Relaxed point defects in Hg2OI (C2/c)

Each is one defect in a periodic cell, named by the atoms that it adds and removes. Nearby atoms may have rearranged, and its site needn't be the most stable one. Unless it was free, the lattice is the bulk crystal's, which may come from another functional.

One interstitial H atom (HHg24I12O12, charge +1), loosely relaxed in r2SCAN+rVV10:
49
Lattice="-1.3695 6.9853 6.4767 -7.5291 3.4926 -6.4702 -10.2681 -3.4926 6.4831" pbc="T T T"
O -11.913 2.498 -2.274
I -10.432 5.917 -1.956
Hg -9.804 2.367 -1.873
Hg -7.261 2.342 -1.462
I -6.599 5.734 -1.071
O -5.159 2.446 -1.015
H -15.164 1.234 0.855
O -12.521 4.631 0.936
O -3.807 0.977 1.06
I -11.252 1.259 1.109
I -11.087 8.333 1.238
Hg -10.439 4.745 1.395
Hg -13.63 6.347 1.393
Hg -13.695 -0.742 1.532
Hg -4.844 2.752 1.529
Hg -1.71 1.022 1.599
Hg -4.934 -0.701 1.753
O -14.91 1.086 1.798
I -7.468 1.16 1.942
Hg -13.514 2.933 1.925
Hg -7.924 4.653 1.918
Hg -4.701 6.251 1.894
I -16.132 4.514 2.077
I -7.26 8.146 2.09
O -5.818 4.45 2.295
Hg -17.167 1.707 2.454
O -13.345 2.45 4.229
I -11.829 -1.161 4.309
O -4.365 5.977 4.329
I -11.828 5.752 4.416
Hg -11.19 2.304 4.632
Hg -5.45 4.15 4.75
Hg -14.333 7.661 4.697
Hg -2.259 5.826 4.753
Hg -14.28 0.631 4.854
Hg -8.646 2.31 4.94
Hg -5.442 0.657 4.979
Hg -14.349 4.168 5.097
Hg -17.525 5.902 5.123
Hg -5.445 7.645 5.057
I -8.05 -1.231 5.163
I -8.014 5.689 5.315
O -6.56 2.411 5.377
O -15.42 5.991 5.496
O -13.963 4.445 7.524
I -12.472 1.173 7.582
Hg -11.864 4.527 7.888
Hg -9.341 4.539 8.252
O -7.241 4.406 8.684

One interstitial H atom (HHg24I12O12, charge -1), relaxed in r2SCAN+rVV10:
49
Lattice="-1.3695 6.9853 6.4767 -7.5291 3.4926 -6.4702 -10.2681 -3.4926 6.4831" pbc="T T T"
O -11.912 2.641 -2.126
Hg -9.828 2.395 -1.702
Hg -7.281 2.358 -1.427
I -6.715 5.625 -1.138
O -5.172 2.482 -1.014
H -12.807 0.376 0.144
O -3.713 0.984 1.036
O -12.621 4.593 1.211
I -11.224 8.232 1.172
I -10.697 1.746 1.379
Hg -4.82 2.797 1.422
Hg -1.622 1.14 1.452
Hg -13.585 2.755 1.73
Hg -10.516 4.87 1.686
Hg -4.75 6.212 1.714
Hg -13.797 6.281 1.701
Hg -16.885 1.275 1.78
Hg -4.788 -0.696 1.959
Hg -7.961 4.847 1.952
I -7.317 8.287 2.042
O -14.793 1.091 2.199
I -7.2 1.104 2.245
O -5.85 4.491 2.273
I -11.956 -1.067 3.996
O -13.229 2.497 4.197
O -4.479 6.023 4.25
I -2.904 2.456 4.407
Hg -14.41 0.673 4.543
Hg -2.383 5.807 4.535
I -11.758 5.927 4.587
Hg -11.146 2.384 4.673
Hg -5.507 4.18 4.747
Hg -14.38 4.108 4.822
Hg -17.662 5.604 4.795
Hg -14.498 7.755 4.882
Hg -5.451 7.695 5.071
I -8.256 -1.322 5.218
Hg -5.415 0.763 5.169
Hg -8.638 2.372 5.187
O -15.628 5.695 5.209
I -7.994 5.759 5.495
O -6.53 2.493 5.618
O -13.976 4.298 7.331
I -12.497 1.017 7.436
Hg -15.203 6.216 7.633
Hg -11.905 4.467 7.812
I -8.82 1.082 8.348
Hg -9.403 4.577 8.456
O -7.299 4.44 9.004

One interstitial H atom (HHg24I12O12, atomic moments summing to 0.7 μB), loosely relaxed in r2SCAN+rVV10:
49
Lattice="-1.3695 6.9853 6.4767 -7.5291 3.4926 -6.4702 -10.2681 -3.4926 6.4831" pbc="T T T"
O -11.922 2.586 -2.149
I -10.428 5.915 -2.054
Hg -9.804 2.424 -1.841
Hg -7.277 2.371 -1.501
I -6.648 5.679 -1.139
O -5.178 2.462 -1.03
H -12.5 0.58 0.156
O -3.772 1.016 1.061
O -12.659 4.549 1.167
I -11.239 8.228 1.153
I -10.841 1.476 1.265
Hg -4.874 2.815 1.428
Hg -1.669 1.163 1.475
Hg -13.796 6.303 1.59
Hg -10.559 4.771 1.657
Hg -16.901 1.188 1.764
Hg -13.712 2.807 1.757
Hg -4.811 6.284 1.759
Hg -4.847 -0.684 1.893
Hg -8.012 4.745 1.941
I -7.362 8.206 2.041
O -14.769 1.011 2.154
I -7.294 1.138 2.152
O -5.895 4.498 2.257
I -11.882 -1.092 4.223
O -13.255 2.476 4.197
O -4.436 6.018 4.24
I -11.793 5.885 4.547
Hg -14.379 0.651 4.599
Hg -2.334 5.812 4.575
Hg -11.164 2.327 4.682
Hg -5.48 4.173 4.717
Hg -14.406 7.689 4.808
Hg -14.344 4.115 4.923
Hg -17.597 5.691 4.896
Hg -5.434 0.734 5.102
Hg -8.641 2.352 5.129
Hg -5.451 7.674 5.059
I -8.102 -1.333 5.292
O -15.527 5.792 5.31
I -7.992 5.723 5.45
O -6.532 2.477 5.555
O -14.012 4.443 7.426
I -12.575 1.153 7.531
Hg -15.156 6.274 7.728
Hg -11.918 4.54 7.905
I -8.818 1.116 8.424
Hg -9.414 4.595 8.449
O -7.299 4.459 8.92
